Computed properties of CaZn2PCl3 (Pm)

CaZn2PCl3 was built from CdZn2PBr3 (Pm; itself a constructed crystal) by replacing Cd by Ca, then replacing Br by Cl.

Method
We optimised the atoms and lattice with plane-wave r2SCAN in our DFT code, keeping the symmetry. We then ran G0W0@HSE06 (VASP) on the result. For comparison we relaxed it with PBEsol (our DFT code).

Computing times, on virtual CPUs of a shared AMD EPYC server
Method | k-points | One run
r2SCAN (our DFT code) | 4×6×3 | 46 s on 1 CPU
PBEsol (our DFT code) | 4×6×3 | 35 s on 1 CPU
SCAN+rVV10 (VASP) | 4×6×3 | not given
DD-PBE0 (our DFT code) | 2×3×2 | 36 s on 1 CPU
HSE06 (Quantum ESPRESSO) | 2×3×2 | not given
G0W0@HSE06 (VASP) | 2×4×2 | not given
evGW0@r2SCAN (VASP) | 2×2×2 | not given
G0W0+BSE (VASP) | 5×7×4 | not given
One run is the wall time to compute the 7-atom cell from scratch, at fixed geometry with those k-points, plus any analysis of its bands, orbitals and charges, which differs between methods. One run of DD-PBE0 (our DFT code) leaves out the run for its permittivity. The time of a method with +BSE in its name includes its semilocal bands and screening, but not the run whose gap it borrows.

A machine-learned potential finds that this structure, once disturbed, distorts and gains at least 11 meV per atom. The G0W0@HSE06 gap is rough, as its basis and k-mesh aren't fully converged. The formation energy's elemental references include orthorhombic P.

Structure
The crystal is monoclinic (Pm). Its primitive cell in POSCAR format:
CaZn2PCl3
1.0
6.1194 0 0.0002
0 4.1456 0
-0.0401 0 6.8465
P Zn Cl Ca
1 2 3 1
Direct
0.6209 0 0.9742
0.5293 0 0.2974
0.5516 0.5 0.838
0.1603 0 0.3624
0.6328 0.5 0.4772
0.141 0.5 0.7582
0.0955 0 0.9854

Properties
Band gap (eV): r2SCAN gives 2.27, G0W0@HSE06 gives 3.79, PBEsol gives 1.76
Formation energy (eV/atom): r2SCAN gives −1.380, PBEsol gives −1.188
Volume per atom (Å³): r2SCAN gives 24.81, PBEsol gives 24.10
Mean static permittivity: PBEsol gives 9.5

In r2SCAN the gap is nearly direct; the valence edge is mainly P p. The self-consistent evGW0@r2SCAN in the program VASP gives a band gap of 3.68 eV. GLLB-SC in the program GPAW has no result, as it didn't converge within the allowed steps. The hybrid HSE06 in our DFT code has no result, as it relaxes the parent to another structure. Excitons were added by the Bethe-Salpeter equation (G0W0+BSE, in VASP), on r2SCAN bands moved rigidly to the gap of G0W0@HSE06. The equation's k-mesh and limited bands can put its refractive index 5% off, or 10% near the absorption edge. Too narrow a borrowed gap puts the excitons too low by as much, and an index too high. In G0W0+BSE, the mean refractive index at 589 nm is 2.13.

Stability
At 0 K, r2SCAN finds no imaginary vibration at the zone centre, though the machine-learned potential PET-OMAD-S+D3(BJ) finds a vibration that is very soft or unstable.